Relaxed structures from a DFT study of CC(C)O adsorbed on Ru(10-15)

They can include metastable forms and reference structures, such as a clean host or a free molecule. Learned potentials proposed many of the starting structures, and made any amorphous part.

A slab (C3ORu80), relaxed in rev-vdW-DF2 with the first 40 atoms held:
84
Lattice="12.5651 0 0 -1.1695 10.7792 0 0 0 22.5" pbc="T T F"
Ru 6.883 0.747 6
Ru 6.591 3.442 6
Ru 6.299 6.136 6
Ru 6.006 8.831 6
Ru 0.308 0.034 6.134
Ru 0.016 2.728 6.134
Ru -0.276 5.423 6.134
Ru -0.569 8.118 6.134
Ru 4.544 1.856 6.804
Ru 4.252 4.551 6.804
Ru 3.96 7.246 6.804
Ru 3.667 9.941 6.804
Ru 10.535 1.143 6.937
Ru 10.242 3.838 6.937
Ru 9.95 6.533 6.937
Ru 9.657 9.227 6.937
Ru 2.498 0.271 7.607
Ru 2.205 2.966 7.607
Ru 1.913 5.661 7.607
Ru 1.621 8.355 7.607
Ru 8.196 2.252 7.741
Ru 7.903 4.947 7.741
Ru 7.611 7.642 7.741
Ru 7.318 10.337 7.741
Ru 0.159 1.381 8.411
Ru -0.134 4.075 8.411
Ru -0.426 6.77 8.411
Ru -0.718 9.465 8.411
Ru 6.149 0.667 8.544
Ru 5.857 3.362 8.544
Ru 5.564 6.057 8.544
Ru 5.272 8.752 8.544
Ru 10.385 2.49 9.214
Ru 10.092 5.185 9.214
Ru 9.8 7.88 9.214
Ru 9.508 10.574 9.214
Ru 3.81 1.777 9.348
Ru 3.518 4.471 9.348
Ru 3.225 7.166 9.348
Ru 2.933 9.861 9.348
Ru 8.357 0.916 10.028
Ru 8.035 3.584 10.001
Ru 7.739 6.307 10.001
Ru 7.481 8.983 10.03
Ru 1.762 0.193 10.112
Ru 1.478 2.885 10.107
Ru 1.182 5.582 10.106
Ru 0.892 8.275 10.105
Ru 5.997 2.001 10.79
Ru 5.711 4.711 10.809
Ru 5.408 7.416 10.79
Ru 5.115 10.099 10.799
Ru 11.714 4 10.946
Ru 11.421 6.689 10.946
Ru 11.956 1.302 10.955
Ru 11.078 9.376 10.955
Ru 3.923 0.421 11.637
Ru 3.639 3.106 11.625
Ru 3.344 5.823 11.629
Ru 3.05 8.524 11.629
Ru 9.358 5.105 11.675
Ru 8.746 10.492 11.749
Ru 9.053 7.794 11.849
Ru 9.637 2.414 11.852
Ru 1.578 1.537 12.322
Ru 1.333 4.231 12.328
Ru 1.038 6.931 12.331
Ru 0.703 9.615 12.319
Ru 7.529 0.778 12.484
Ru 6.641 8.94 12.485
Ru 7.168 3.503 12.579
Ru 6.874 6.202 12.582
Ru 11.958 2.631 13.113
Ru 11.766 5.366 13.104
Ru 11.364 8.08 13.114
Ru 11.032 10.739 13.095
Ru 5.294 1.925 13.238
Ru 4.956 4.627 13.238
Ru 4.701 7.339 13.235
Ru 4.415 10.024 13.238
C 8.992 3.826 13.28
C 8.727 6.277 13.278
C 9.422 5.113 13.887
O 10.509 5.231 14.644

A slab (C3ORu80), relaxed in rev-vdW-DF2 with the first 40 atoms held:
84
Lattice="12.5651 0 0 -1.1695 10.7792 0 0 0 22.5" pbc="T T F"
Ru 6.883 0.747 6
Ru 6.591 3.442 6
Ru 6.299 6.136 6
Ru 6.006 8.831 6
Ru 0.308 0.034 6.134
Ru 0.016 2.728 6.134
Ru -0.276 5.423 6.134
Ru -0.569 8.118 6.134
Ru 4.544 1.856 6.804
Ru 4.252 4.551 6.804
Ru 3.96 7.246 6.804
Ru 3.667 9.941 6.804
Ru 10.535 1.143 6.937
Ru 10.242 3.838 6.937
Ru 9.95 6.533 6.937
Ru 9.657 9.227 6.937
Ru 2.498 0.271 7.607
Ru 2.205 2.966 7.607
Ru 1.913 5.661 7.607
Ru 1.621 8.355 7.607
Ru 8.196 2.252 7.741
Ru 7.903 4.947 7.741
Ru 7.611 7.642 7.741
Ru 7.318 10.337 7.741
Ru 0.159 1.381 8.411
Ru -0.134 4.075 8.411
Ru -0.426 6.77 8.411
Ru -0.718 9.465 8.411
Ru 6.149 0.667 8.544
Ru 5.857 3.362 8.544
Ru 5.564 6.057 8.544
Ru 5.272 8.752 8.544
Ru 10.385 2.49 9.214
Ru 10.092 5.185 9.214
Ru 9.8 7.88 9.214
Ru 9.508 10.574 9.214
Ru 3.81 1.777 9.348
Ru 3.518 4.471 9.348
Ru 3.225 7.166 9.348
Ru 2.933 9.861 9.348
Ru 8.339 0.904 10.009
Ru 8.053 3.603 10.013
Ru 7.754 6.291 10.025
Ru 7.446 9.002 10.008
Ru 1.772 0.195 10.122
Ru 1.48 2.892 10.109
Ru 1.184 5.578 10.11
Ru 0.893 8.283 10.117
Ru 6.006 2.014 10.799
Ru 5.696 4.694 10.772
Ru 5.428 7.4 10.816
Ru 5.107 10.115 10.761
Ru 11.986 1.29 10.944
Ru 11.672 3.983 10.946
Ru 11.122 9.355 10.942
Ru 11.391 6.694 10.951
Ru 3.645 3.132 11.646
Ru 3.349 5.801 11.629
Ru 3.048 8.516 11.638
Ru 3.929 0.42 11.651
Ru 9.626 2.41 11.731
Ru 9.358 5.078 11.725
Ru 9.058 7.81 11.748
Ru 8.753 10.522 11.819
Ru 1.648 1.581 12.315
Ru 1.268 4.222 12.326
Ru 1.013 6.925 12.324
Ru 0.717 9.62 12.345
Ru 7.541 0.808 12.47
Ru 7.263 3.529 12.464
Ru 6.976 6.198 12.599
Ru 6.623 8.878 12.576
Ru 11.919 2.629 13.092
Ru 11.624 5.33 13.096
Ru 11.397 8.001 13.146
Ru 11.026 10.758 13.117
Ru 5.32 1.94 13.228
Ru 5.035 4.641 13.233
Ru 4.649 7.317 13.243
Ru 4.431 10.02 13.226
C 9.502 9.509 13.406
C 7.906 7.685 13.578
C 9.161 8.238 14.04
O 10.115 7.617 14.724

A slab (C3ORu80), relaxed in rev-vdW-DF2 with the first 40 atoms held:
84
Lattice="12.5651 0 0 -1.1695 10.7792 0 0 0 22.5" pbc="T T F"
Ru 6.883 0.747 6
Ru 6.591 3.442 6
Ru 6.299 6.136 6
Ru 6.006 8.831 6
Ru 0.308 0.034 6.134
Ru 0.016 2.728 6.134
Ru -0.276 5.423 6.134
Ru -0.569 8.118 6.134
Ru 4.544 1.856 6.804
Ru 4.252 4.551 6.804
Ru 3.96 7.246 6.804
Ru 3.667 9.941 6.804
Ru 10.535 1.143 6.937
Ru 10.242 3.838 6.937
Ru 9.95 6.533 6.937
Ru 9.657 9.227 6.937
Ru 2.498 0.271 7.607
Ru 2.205 2.966 7.607
Ru 1.913 5.661 7.607
Ru 1.621 8.355 7.607
Ru 8.196 2.252 7.741
Ru 7.903 4.947 7.741
Ru 7.611 7.642 7.741
Ru 7.318 10.337 7.741
Ru 0.159 1.381 8.411
Ru -0.134 4.075 8.411
Ru -0.426 6.77 8.411
Ru -0.718 9.465 8.411
Ru 6.149 0.667 8.544
Ru 5.857 3.362 8.544
Ru 5.564 6.057 8.544
Ru 5.272 8.752 8.544
Ru 10.385 2.49 9.214
Ru 10.092 5.185 9.214
Ru 9.8 7.88 9.214
Ru 9.508 10.574 9.214
Ru 3.81 1.777 9.348
Ru 3.518 4.471 9.348
Ru 3.225 7.166 9.348
Ru 2.933 9.861 9.348
Ru 8.348 0.91 10.022
Ru 8.037 3.599 9.994
Ru 7.765 6.292 10.022
Ru 7.476 8.991 10.014
Ru 1.769 0.19 10.11
Ru 1.475 2.883 10.112
Ru 1.181 5.585 10.112
Ru 0.891 8.277 10.109
Ru 6.003 2.007 10.792
Ru 5.706 4.715 10.792
Ru 5.414 7.413 10.794
Ru 5.123 10.091 10.795
Ru 11.97 1.301 10.938
Ru 11.386 6.686 10.938
Ru 11.689 3.995 10.962
Ru 11.088 9.383 10.952
Ru 3.926 0.417 11.637
Ru 3.634 3.12 11.632
Ru 3.342 5.822 11.636
Ru 3.053 8.514 11.635
Ru 9.05 7.787 11.744
Ru 8.756 10.505 11.743
Ru 9.657 2.371 11.78
Ru 9.356 5.145 11.781
Ru 1.639 1.503 12.319
Ru 1.33 4.235 12.304
Ru 1.044 6.965 12.319
Ru 0.695 9.617 12.323
Ru 7.525 0.782 12.477
Ru 6.934 6.24 12.474
Ru 6.674 8.905 12.475
Ru 7.141 3.502 12.561
Ru 11.327 8.04 13.093
Ru 11.035 10.745 13.094
Ru 5.286 1.923 13.236
Ru 11.977 2.683 13.155
C 8.996 3.702 13.182
Ru 4.989 4.647 13.235
Ru 11.685 5.338 13.157
Ru 4.722 7.335 13.231
Ru 4.433 10.017 13.233
C 10.979 3.916 14.277
C 9.553 3.76 14.582
O 8.946 3.695 15.632

A slab (C3ORu80), relaxed in rev-vdW-DF2 with the first 40 atoms held:
84
Lattice="12.5651 0 0 -1.1695 10.7792 0 0 0 22.5" pbc="T T F"
Ru 6.883 0.747 6
Ru 6.591 3.442 6
Ru 6.299 6.136 6
Ru 6.006 8.831 6
Ru 0.308 0.034 6.134
Ru 0.016 2.728 6.134
Ru -0.276 5.423 6.134
Ru -0.569 8.118 6.134
Ru 4.544 1.856 6.804
Ru 4.252 4.551 6.804
Ru 3.96 7.246 6.804
Ru 3.667 9.941 6.804
Ru 10.535 1.143 6.937
Ru 10.242 3.838 6.937
Ru 9.95 6.533 6.937
Ru 9.657 9.227 6.937
Ru 2.498 0.271 7.607
Ru 2.205 2.966 7.607
Ru 1.913 5.661 7.607
Ru 1.621 8.355 7.607
Ru 8.196 2.252 7.741
Ru 7.903 4.947 7.741
Ru 7.611 7.642 7.741
Ru 7.318 10.337 7.741
Ru 0.159 1.381 8.411
Ru -0.134 4.075 8.411
Ru -0.426 6.77 8.411
Ru -0.718 9.465 8.411
Ru 6.149 0.667 8.544
Ru 5.857 3.362 8.544
Ru 5.564 6.057 8.544
Ru 5.272 8.752 8.544
Ru 10.385 2.49 9.214
Ru 10.092 5.185 9.214
Ru 9.8 7.88 9.214
Ru 9.508 10.574 9.214
Ru 3.81 1.777 9.348
Ru 3.518 4.471 9.348
Ru 3.225 7.166 9.348
Ru 2.933 9.861 9.348
Ru 8.341 0.905 10.007
Ru 8.06 3.605 9.999
Ru 7.754 6.295 10.02
Ru 7.471 8.987 9.996
Ru 1.77 0.191 10.117
Ru 1.48 2.876 10.089
Ru 1.18 5.582 10.108
Ru 0.894 8.286 10.089
Ru 6.003 2.021 10.797
Ru 5.699 4.702 10.819
Ru 5.403 7.41 10.816
Ru 5.128 10.094 10.797
Ru 11.972 1.295 10.916
Ru 11.674 4.005 10.949
Ru 11.387 6.677 10.946
Ru 11.092 9.389 10.918
Ru 3.626 3.106 11.631
Ru 3.038 8.521 11.632
Ru 3.929 0.427 11.651
Ru 9.613 2.402 11.745
Ru 3.353 5.818 11.679
Ru 9.024 7.796 11.743
Ru 8.745 10.49 11.744
Ru 9.312 5.106 11.751
Ru 1.565 1.544 12.325
Ru 0.689 9.605 12.325
Ru 1.237 4.136 12.389
Ru 0.927 7.004 12.39
Ru 7.548 0.819 12.475
Ru 7.332 3.491 12.466
Ru 6.975 6.211 12.484
Ru 6.737 8.943 12.462
Ru 11.838 2.599 13.073
Ru 11.662 5.356 13.149
Ru 11.238 8.082 13.073
Ru 11.011 10.74 13.068
Ru 5.326 1.971 13.227
Ru 4.452 9.997 13.226
Ru 5.004 4.564 13.276
Ru 4.697 7.394 13.276
C 1.178 5.58 13.763
C 3.558 5.837 13.788
C 2.347 5.699 14.679
O 2.343 5.687 15.896

A slab (C3ORu80), relaxed in rev-vdW-DF2 with the first 40 atoms held:
84
Lattice="12.5651 0 0 -1.1695 10.7792 0 0 0 22.5" pbc="T T F"
Ru 6.883 0.747 6
Ru 6.591 3.442 6
Ru 6.299 6.136 6
Ru 6.006 8.831 6
Ru 0.308 0.034 6.134
Ru 0.016 2.728 6.134
Ru -0.276 5.423 6.134
Ru -0.569 8.118 6.134
Ru 4.544 1.856 6.804
Ru 4.252 4.551 6.804
Ru 3.96 7.246 6.804
Ru 3.667 9.941 6.804
Ru 10.535 1.143 6.937
Ru 10.242 3.838 6.937
Ru 9.95 6.533 6.937
Ru 9.657 9.227 6.937
Ru 2.498 0.271 7.607
Ru 2.205 2.966 7.607
Ru 1.913 5.661 7.607
Ru 1.621 8.355 7.607
Ru 8.196 2.252 7.741
Ru 7.903 4.947 7.741
Ru 7.611 7.642 7.741
Ru 7.318 10.337 7.741
Ru 0.159 1.381 8.411
Ru -0.134 4.075 8.411
Ru -0.426 6.77 8.411
Ru -0.718 9.465 8.411
Ru 6.149 0.667 8.544
Ru 5.857 3.362 8.544
Ru 5.564 6.057 8.544
Ru 5.272 8.752 8.544
Ru 10.385 2.49 9.214
Ru 10.092 5.185 9.214
Ru 9.8 7.88 9.214
Ru 9.508 10.574 9.214
Ru 3.81 1.777 9.348
Ru 3.518 4.471 9.348
Ru 3.225 7.166 9.348
Ru 2.933 9.861 9.348
Ru 8.336 0.914 10.021
Ru 8.055 3.602 10.014
Ru 7.76 6.303 10.016
Ru 7.449 8.982 10.003
Ru 1.775 0.193 10.12
Ru 1.477 2.893 10.107
Ru 1.185 5.577 10.108
Ru 0.897 8.273 10.118
Ru 5.985 2.023 10.773
Ru 5.716 4.71 10.8
Ru 5.396 7.377 10.754
Ru 5.134 10.107 10.806
Ru 11.674 3.994 10.945
Ru 11.391 6.699 10.946
Ru 11.113 9.391 10.921
Ru 11.974 1.287 10.951
Ru 3.934 0.434 11.637
Ru 3.645 3.116 11.65
Ru 3.341 5.811 11.65
Ru 3.048 8.507 11.64
Ru 9.643 2.438 11.741
Ru 9.336 5.109 11.736
Ru 9.059 7.806 11.814
Ru 8.788 10.498 11.782
Ru 1.621 1.564 12.315
Ru 1.284 4.231 12.323
Ru 1.044 6.899 12.316
Ru 0.718 9.615 12.327
Ru 7.269 3.49 12.463
Ru 6.953 6.223 12.469
Ru 6.622 8.886 12.54
Ru 7.587 0.825 12.591
Ru 11.922 2.644 13.088
Ru 11.62 5.37 13.085
Ru 11.311 8.054 13.108
Ru 11.044 10.732 13.109
Ru 5.327 1.932 13.231
Ru 5.034 4.632 13.23
Ru 4.717 7.33 13.221
Ru 4.369 10.018 13.242
C 9.605 9.199 13.408
C 7.591 10.301 13.56
C 8.616 9.678 14.454
O 8.678 9.612 15.665
